Relaxed surfaces of TaN2Li2F (P-3m1)

Miller indices refer to the conventional cell with roughly a = 3.0 Å, c = 7.3 Å. A slab's termination, or an adsorbate's site, needn't be the most stable one. Unless it was free, the lattice is the bulk crystal's, which may come from another functional.

A (0001) slab (4 F, 8 Li, 8 N and 4 Ta atoms), relaxed in r2SCAN+rVV10 with the first 10 atoms held:
24
Lattice="3.0516 0 0 0 5.2855 0 0 0 29.439" pbc="T T F"
Ta 0 0 12.194
Ta 1.526 2.643 12.194
N 0 1.762 13.306
N 1.526 4.405 13.306
Li 1.526 0.881 14.719
Li 0 3.524 14.719
F 0 0 15.829
F 1.526 2.643 15.829
Li 0 1.762 16.939
Li 1.526 4.405 16.939
Li 1.526 0.922 7.951
F 0 0.116 8.45
F 1.526 2.539 8.654
Li 1.526 4.212 9.586
Li 0 1.874 9.718
N 1.526 0.883 11.09
N 0 3.522 11.076
N 0 3.542 18.315
N 1.526 0.873 18.404
Ta 1.526 2.689 19.326
Ta 0 0.113 19.636
N 0 1.823 20.559
N 1.526 4.376 20.634
Li 0 3.462 21.603

A (01-12) slab (5 F, 10 Li, 10 N and 5 Ta atoms), relaxed in r2SCAN+rVV10:
30
Lattice="3.0516 0 0 0 8.9879 0 0 0 23.5698" pbc="T T F"
N 0 6.091 7.421
Li 1.526 1.701 7.561
F 0 3.074 7.641
Li 1.526 4.488 7.629
Ta 1.526 7.329 7.623
N 0 8.881 7.561
Ta 0 0.115 9.536
Li 0 3.196 9.625
N 1.526 7.569 9.555
N 1.526 1.466 9.687
F 1.526 4.547 9.717
Li 0 5.958 9.8
N 0 0.145 11.684
Ta 1.526 1.554 11.785
Li 1.526 4.597 11.78
F 0 6.048 11.785
Li 1.526 7.499 11.79
N 0 2.963 11.885
Li 0 6.139 13.77
N 1.526 1.642 13.883
F 1.526 7.55 13.853
Li 0 8.9 13.945
Ta 0 2.993 14.033
N 1.526 4.527 14.015
F 0 0.034 15.929
Ta 1.526 4.767 15.946
Li 1.526 7.608 15.941
Li 1.526 1.407 16.009
N 0 3.215 16.009
N 0 6.005 16.148

A (0001) slab (2 F, 4 Li, 4 N and 2 Ta atoms), relaxed in r2SCAN+rVV10 with the first 4 atoms held:
12
Lattice="3.0516 0 0 -1.5258 2.6427 0 0 0 28.0259" pbc="T T F"
F 0 0 12.197
Li 0 1.762 13.306
N 1.526 0.881 14.719
Ta 0 0 15.831
N 1.526 0.881 7.5
Ta 0 0 8.469
N 0 1.762 9.67
Li 1.526 0.881 10.976
N 0 1.762 17.038
Li 1.526 0.881 18.124
F 0 0 19.772
Li 0 1.762 20.403

A (01-13) slab (12 F, 24 Li, 24 N and 12 Ta atoms), relaxed in r2SCAN+rVV10:
72
Lattice="6.1032 0 0 -1.5258 10.7565 0 0 0 25.6162" pbc="T T F"
F -0.004 2.256 7.442
Li 1.286 0.973 7.654
Li 4.814 0.97 7.653
N 1.527 10.225 8.057
N 4.577 10.173 8.097
N 1.527 7.449 8.535
Ta -0.002 8.688 8.5
Ta 3.058 8.693 8.502
N 4.579 7.441 8.584
Li 0.002 5.903 9.062
Li 3.051 5.926 9.057
Li -0.004 3.118 9.155
F 4.547 4.552 9.349
F 1.55 4.56 9.353
Li 3.047 3.324 9.65
N 1.518 1.438 9.827
N 4.586 1.44 9.837
Ta 3.049 0.154 9.91
Ta 0.004 0.079 10.009
N 0.01 9.354 10.319
N 3.045 9.352 10.319
Li 1.531 7.806 10.889
Li 4.573 7.77 10.883
F 0.001 6.402 11.102
F 3.049 6.415 11.108
Li 1.501 5.016 11.246
Li 4.601 4.997 11.244
N -0.004 3.37 11.723
N 3.053 3.375 11.709
Ta 1.531 1.923 11.971
Ta 4.576 1.915 11.955
N -0.001 0.551 12.078
N 3.052 0.567 12.074
Li 0.02 9.703 12.51
Li 3.032 9.709 12.517
F 1.522 8.31 12.812
F 4.581 8.29 12.805
Li -0.02 6.897 13.106
Li 3.072 6.891 13.099
N 1.527 5.293 13.538
N 4.577 5.277 13.542
Ta -0.005 3.921 13.646
Ta 3.053 3.929 13.662
N 1.529 2.473 13.893
N 4.576 2.468 13.907
Li 0.024 0.827 14.37
Li 3.028 0.847 14.373
F -0.001 10.198 14.514
F 3.054 10.185 14.508
Li 1.53 8.83 14.733
Li 4.572 8.794 14.727
N -0.01 7.247 15.297
N 3.058 7.248 15.297
Ta 1.522 5.765 15.607
Ta 4.579 5.69 15.707
N 0.007 4.406 15.79
N 3.043 4.403 15.779
Li 4.582 2.52 15.966
F -0.025 1.284 16.263
F 3.082 1.291 16.267
Li 1.53 2.726 16.461
Li -0.002 10.698 16.554
Li 3.052 10.674 16.559
N 1.525 9.159 17.033
Ta 0.002 7.912 17.116
Ta 3.045 7.907 17.115
N 4.576 9.151 17.081
N 1.526 6.427 17.519
N 4.576 6.376 17.559
Li 0.24 4.871 17.962
Li 2.815 4.873 17.964
F 1.53 3.588 18.174
